Relaxed structures: Fmmm Rb2P3(111) on F-43m SiC(110)

2 cells of Rb2P3(111) on 8 of SiC(110), with [10-1] along [001]; the film is strained by +2.9% and −0.8% in the plane and −0.4% along its normal. The learned potential PET-MAD placed the film on the substrate, for up to three pairs of terminations. DFT then relaxed up to 6 Å on each side of the interface, with the rest of the substrate held and the rest of the film rigid, and the same atoms of each slab alone.

The interface (96 C, 48 P, 32 Rb and 96 Si atoms), relaxed in r2SCAN+rVV10:
272
Lattice="0 8.7007 0 -12.3046 -4.3503 0 0 0 56" pbc="T T F"
C -9.231 -3.221 7.586
C -9.231 1.129 7.586
C -6.155 1.129 7.586
C -3.079 1.129 7.586
C -0.002 1.129 7.586
C -6.155 5.479 7.586
C -3.079 5.479 7.586
C -0.002 5.479 7.586
Si -10.77 -2.398 7.824
Si -7.694 -2.398 7.824
Si -10.77 1.952 7.824
Si -7.694 1.952 7.824
Si -4.618 1.952 7.824
Si -1.542 1.952 7.824
Si -4.618 6.303 7.824
Si -1.542 6.303 7.824
C -10.768 -1.059 9.093
C -7.692 -1.059 9.093
C -4.616 -1.059 9.093
Si -9.23 0.003 9.056
Si -6.154 0.003 9.056
Si -3.077 0.003 9.056
Si -0.001 0.003 9.056
C -10.768 3.291 9.093
C -7.692 3.291 9.093
C -4.616 3.291 9.093
C -1.54 3.291 9.093
Si -9.23 4.353 9.056
Si -6.154 4.353 9.056
Si -3.077 4.353 9.056
Si -0.001 4.353 9.056
C -1.54 7.641 9.093
C -9.23 1.085 10.637
C -6.154 1.085 10.637
C -3.078 1.085 10.637
C -0.002 1.085 10.637
C -9.23 5.435 10.637
C -6.154 5.435 10.637
C -3.078 5.435 10.637
C -0.002 5.435 10.637
Si -10.768 -2.178 10.664
Si -7.692 -2.177 10.664
Si -10.768 2.173 10.664
Si -7.692 2.173 10.664
Si -4.616 2.173 10.664
Si -1.539 2.173 10.664
Si -4.616 6.523 10.664
Si -1.539 6.523 10.664
C -10.768 -1.084 12.182
C -7.692 -1.084 12.182
C -4.616 -1.084 12.182
Si -9.229 0.002 12.178
Si -6.153 0.002 12.178
Si -3.077 0.002 12.178
Si -0.001 0.003 12.178
C -10.768 3.267 12.182
C -7.692 3.267 12.182
C -4.616 3.267 12.182
C -1.54 3.267 12.182
Si -9.229 4.353 12.178
Si -6.153 4.353 12.178
Si -3.077 4.353 12.178
Si -0.001 4.353 12.178
C -1.54 7.617 12.182
C -9.229 -3.263 13.717
Si -10.767 -2.175 13.717
Si -7.69 -2.175 13.717
C -9.229 1.088 13.717
C -6.152 1.088 13.717
C -3.076 1.088 13.717
C 0 1.088 13.717
Si -10.767 2.175 13.717
Si -7.69 2.175 13.717
Si -4.614 2.175 13.717
Si -1.538 2.175 13.717
C -6.152 5.438 13.717
C -3.076 5.438 13.717
C 0 5.438 13.717
Si -4.614 6.526 13.717
Si -1.538 6.526 13.717
C -10.767 -1.088 15.255
C -7.69 -1.088 15.255
C -4.614 -1.088 15.255
Si -9.229 0 15.255
Si -6.152 0 15.255
Si -3.076 0 15.255
Si 0 0 15.255
C -10.767 3.263 15.255
C -7.69 3.263 15.255
C -4.614 3.263 15.255
C -1.538 3.263 15.255
Si -9.229 4.35 15.255
Si -6.152 4.35 15.255
Si -3.076 4.35 15.255
Si 0 4.35 15.255
C -1.538 7.613 15.255
C -9.229 -3.263 16.793
Si -10.767 -2.175 16.793
Si -7.69 -2.175 16.793
C -9.229 1.088 16.793
C -6.152 1.088 16.793
C -3.076 1.088 16.793
C 0 1.088 16.793
Si -10.767 2.175 16.793
Si -7.69 2.175 16.793
Si -4.614 2.175 16.793
Si -1.538 2.175 16.793
C -6.152 5.438 16.793
C -3.076 5.438 16.793
C 0 5.438 16.793
Si -4.614 6.526 16.793
Si -1.538 6.526 16.793
C -10.767 -1.088 18.331
C -7.69 -1.088 18.331
C -4.614 -1.088 18.331
Si -9.229 0 18.331
Si -6.152 0 18.331
Si -3.076 0 18.331
Si 0 0 18.331
C -10.767 3.263 18.331
C -7.69 3.263 18.331
C -4.614 3.263 18.331
C -1.538 3.263 18.331
Si -9.229 4.35 18.331
Si -6.152 4.35 18.331
Si -3.076 4.35 18.331
Si 0 4.35 18.331
C -1.538 7.613 18.331
C -9.23 -3.263 19.871
Si -10.766 -2.174 19.865
Si -7.692 -2.174 19.871
C -9.228 1.092 19.874
C -6.15 1.093 19.866
C -3.077 1.09 19.873
C -0.003 1.092 19.866
Si -10.767 2.177 19.874
Si -7.689 2.179 19.873
Si -4.61 2.184 19.878
Si -1.544 2.184 19.879
C -6.153 5.441 19.87
C -3.077 5.434 19.887
C -0.001 5.443 19.868
Si -4.61 6.526 19.878
Si -1.546 6.525 19.876
C -10.763 -1.095 21.395
C -7.692 -1.099 21.41
C -4.615 -1.099 21.421
Si -9.228 -0.009 21.398
Si -6.153 -0.009 21.384
Si -3.079 -0.008 21.399
C -10.77 3.252 21.419
C -7.693 3.256 21.415
C -4.61 3.26 21.419
C -1.542 3.261 21.422
Si -9.229 4.339 21.396
Si -6.148 4.342 21.395
Si -0.002 4.342 21.388
Si -3.078 4.356 21.449
C -1.546 7.598 21.419
Si -0.01 8.689 21.382
C -6.157 1.129 22.929
C -0.008 1.122 22.929
C -9.229 -3.246 22.961
Si -10.767 -2.179 22.963
Si -7.687 -2.177 22.992
C -9.231 1.101 22.978
C -3.079 1.111 22.962
Si -10.767 2.169 23.002
Si -7.699 2.182 22.997
Si -4.61 2.191 23.006
Si -1.557 2.197 23.012
C -3.08 5.44 23.035
C -6.149 5.462 22.96
C -0.005 5.461 22.962
Si -4.603 6.521 23.015
Si -1.556 6.518 23.013
Si -6.152 -0.19 24.184
Si -12.296 4.132 24.167
Si -6.135 4.13 24.23
Si -0.022 4.076 24.173
Si -9.235 -0.217 24.285
Si -3.079 -0.197 24.258
Si -9.234 4.153 24.273
C -10.782 -1.088 24.442
C -7.677 -1.057 24.473
C -4.626 -1.041 24.5
C -10.773 3.281 24.51
C -7.693 3.293 24.496
C -4.627 3.254 24.504
C -1.553 3.268 24.526
C -1.524 7.658 24.499
Si -3.099 4.255 24.565
P -3.652 5.175 26.775
Rb -0.003 5.836 26.916
Rb -0.658 1.423 27.018
Rb -6.519 -1.544 27.238
P -9.993 -1.17 27.432
Rb -6.784 2.934 27.392
P -3.066 7.087 27.693
P -3.251 3.367 27.942
P -9.402 -3.11 28.111
P -9.166 0.612 28.25
P -1.764 3.456 29.508
P -1.809 7.109 29.465
P -7.981 5.469 29.746
P -7.763 0.53 29.881
Rb -4.273 0.83 30.182
Rb -10.517 3.069 30.295
P -1.165 5.297 30.385
Rb -4.555 5.189 30.463
P -7.184 -1.411 30.616
Rb -10.695 -1.268 30.66
P -11.286 -3.731 33.111
P -5.134 2.795 33.111
Rb -1.682 2.812 33.099
Rb -7.835 4.987 33.099
Rb -8.058 0.638 33.307
Rb -1.906 7.164 33.307
P -4.489 0.901 33.902
P -10.642 3.076 33.902
P -10.593 -1.887 33.981
P -4.441 4.639 33.981
P -3.137 0.881 35.574
P -9.29 3.056 35.574
P -9.249 -1.91 35.661
P -3.096 4.615 35.661
Rb -5.681 -1.642 36.254
Rb -11.833 0.533 36.254
Rb -12.054 -3.819 36.462
Rb -5.902 2.706 36.462
P -2.455 2.723 36.456
P -8.608 4.899 36.456
Rb -3.062 0.377 39.046
Rb -9.214 2.552 39.046
P -6.514 0.36 39.058
P -0.361 6.885 39.058
Rb -9.438 -1.797 39.254
Rb -3.286 4.729 39.254
P -5.869 -1.534 39.849
P -12.021 0.641 39.849
P -5.82 2.204 39.929
P -11.973 4.379 39.929
P -4.517 -1.554 41.522
P -10.669 0.621 41.522
P -4.476 2.18 41.608
P -10.629 4.355 41.608
Rb -0.908 2.448 42.201
Rb -7.06 4.623 42.201
Rb -7.281 0.271 42.409
P -3.835 0.288 42.403
P -9.988 2.463 42.403
Rb -1.129 6.797 42.409
P -7.926 -2.089 45
Rb -10.63 0.088 44.959
P -1.774 4.436 45
Rb -4.478 6.614 44.959
Rb -4.673 2.316 45.192
Rb -10.825 4.491 45.192
P -7.22 -0.223 45.834
P -1.091 2.571 45.849
P -7.243 4.746 45.849
P -1.067 6.302 45.834
P -5.826 -0.213 47.483
P -11.979 1.962 47.483
P -12.075 -1.753 47.562
P -5.923 4.772 47.562
Rb -2.223 0.001 47.977
Rb -8.375 2.176 47.977
P -11.344 0.107 48.347
P -5.192 6.632 48.347
Rb -8.62 -2.015 48.37
Rb -2.468 4.511 48.37

The strained slab of Fmmm Rb2P3(111) alone (48 P and 32 Rb atoms), relaxed in r2SCAN+rVV10:
80
Lattice="0 8.7007 0 -12.3046 -4.3503 0 0 0 34.56" pbc="T T F"
P -3.741 5.165 6.65
P -9.896 -1.361 6.652
Rb -6.502 -1.432 6.694
Rb -0.35 5.094 6.694
Rb -0.605 0.918 7.059
Rb -6.757 3.092 7.061
P -9.21 0.505 7.493
P -3.061 7.03 7.495
P -9.309 -3.226 7.553
P -3.16 3.3 7.556
P -7.87 0.518 9.194
P -1.788 3.303 9.222
P -7.943 5.478 9.224
P -1.715 7.044 9.191
Rb -4.307 0.766 9.849
Rb -10.459 2.941 9.849
P -7.185 -1.359 10.024
P -1.035 5.167 10.026
Rb -10.639 -1.344 10.064
Rb -4.486 5.182 10.065
P -11.285 -3.735 12.641
P -5.133 2.79 12.641
Rb -1.681 2.808 12.629
Rb -7.833 4.983 12.629
Rb -8.057 0.634 12.837
Rb -1.905 7.159 12.837
P -4.488 0.896 13.432
P -10.64 3.071 13.432
P -10.592 -1.891 13.511
P -4.439 4.635 13.511
P -3.136 0.876 15.104
P -9.288 3.052 15.104
P -9.248 -1.915 15.19
P -3.095 4.611 15.19
Rb -5.679 -1.647 15.784
Rb -11.832 0.528 15.784
Rb -12.053 -3.824 15.992
Rb -5.9 2.702 15.992
P -2.454 2.719 15.986
P -8.606 4.894 15.986
P -6.513 0.355 18.588
Rb -3.061 0.373 18.576
Rb -9.213 2.548 18.576
P -0.36 6.881 18.588
Rb -9.437 -1.801 18.784
Rb -3.284 4.724 18.784
P -5.868 -1.539 19.379
P -12.02 0.636 19.379
P -5.819 2.199 19.458
P -11.972 4.375 19.458
P -4.516 -1.559 21.051
P -10.668 0.616 21.051
P -4.475 2.176 21.137
P -10.627 4.351 21.137
Rb -0.907 2.443 21.731
Rb -7.059 4.619 21.731
Rb -7.28 0.267 21.939
P -3.834 0.284 21.933
P -9.986 2.459 21.933
Rb -1.128 6.792 21.939
P -7.925 -2.094 24.53
Rb -10.629 0.084 24.488
P -1.772 4.431 24.53
Rb -4.476 6.609 24.488
Rb -4.672 2.312 24.722
Rb -10.824 4.487 24.722
P -7.218 -0.228 25.364
P -1.09 2.566 25.379
P -7.242 4.742 25.379
P -1.066 6.298 25.364
P -5.825 -0.217 27.012
P -11.977 1.958 27.012
P -12.074 -1.758 27.092
P -5.921 4.768 27.092
Rb -2.222 -0.003 27.507
Rb -8.374 2.172 27.507
Rb -8.619 -2.019 27.9
P -11.343 0.102 27.877
Rb -2.467 4.506 27.9
P -5.19 6.628 27.877
